Relaxed crystal structures

Mn3CoGa2 (Cmmm), relaxed in r2SCAN:
{"group": "Cmmm", "cell": {"a": 4.113, "b": 12.383, "c": 3.215}, "sites": [["Mn", "2a", 0, 0, 0], ["Mn", "4i", 0, 0.3364, 0], ["Co", "2c", 0.5, 0, 0.5], ["Ga", "4j", 0, 0.1609, 0.5]]}

Y2Mn2CoGa (C2/m), relaxed in r2SCAN:
{"group": "C2/m", "cell": {"a": 9.225, "b": 5.453, "c": 5.437, "beta": 125.9}, "sites": [["Y", "4i", 0.3746, 0, 0.1316], ["Mn", "4f", 0.25, 0.25, 0.5], ["Co", "2c", 0, 0, 0.5], ["Ga", "2a", 0, 0, 0]]}

Hf2Mn2CoGa (C2/m), relaxed in r2SCAN:
{"group": "C2/m", "cell": {"a": 8.845, "b": 4.97, "c": 5.062, "beta": 124.81}, "sites": [["Hf", "4i", 0.3783, 0, 0.1409], ["Mn", "4f", 0.25, 0.25, 0.5], ["Co", "2c", 0, 0, 0.5], ["Ga", "2a", 0, 0, 0]]}

Sc2Mn2CoGa (C2/m), relaxed in r2SCAN:
{"group": "C2/m", "cell": {"a": 8.818, "b": 5.307, "c": 5.133, "beta": 126.18}, "sites": [["Sc", "4i", 0.3722, 0, 0.1248], ["Mn", "4f", 0.25, 0.25, 0.5], ["Co", "2c", 0, 0, 0.5], ["Ga", "2a", 0, 0, 0]]}

Hf4Mn3Co2Ga3 (C2/m), relaxed in r2SCAN:
{"group": "C2/m", "cell": {"a": 8.704, "b": 5.124, "c": 10.171, "beta": 124.74}, "sites": [["Hf", "4i", 0.3759, 0, 0.3177], ["Hf", "4i", 0.3812, 0, 0.816], ["Mn", "2a", 0, 0, 0], ["Mn", "4e", 0.25, 0.25, 0], ["Co", "4f", 0.25, 0.25, 0.5], ["Ga", "4i", 0.005, 0, 0.2499], ["Ga", "2c", 0, 0, 0.5]]}

MnCoGa2 (P4/mmm), relaxed in r2SCAN:
{"group": "P4/mmm", "cell": {"a": 3.798, "c": 3.623}, "sites": [["Mn", "1a", 0, 0, 0], ["Co", "1c", 0.5, 0.5, 0], ["Ga", "2e", 0, 0.5, 0.5]]}

Mn2Co3Ga3 (Fmmm), relaxed in r2SCAN:
{"group": "Fmmm", "cell": {"a": 7.517, "b": 7.376, "c": 7.411}, "sites": [["Co", "4a", 0, 0, 0], ["Ga", "4b", 0, 0, 0.5], ["Ga", "8e", 0.25, 0.25, 0], ["Mn", "8d", 0.25, 0, 0.25], ["Co", "8c", 0, 0.25, 0.25]]}

Mn3Co4Ga5 (P2/m), relaxed in r2SCAN:
{"group": "P2/m", "cell": {"a": 8.995, "b": 3.187, "c": 5.707, "beta": 110.38}, "sites": [["Mn", "2n", 0.1644, 0.5, 0.3265], ["Mn", "1e", 0.5, 0.5, 0], ["Co", "1a", 0, 0, 0], ["Co", "1c", 0, 0, 0.5], ["Co", "2m", 0.3374, 0, 0.1668], ["Ga", "2m", 0.3237, 0, 0.6705], ["Ga", "2n", 0.1498, 0.5, 0.8492], ["Ga", "1h", 0.5, 0.5, 0.5]]}
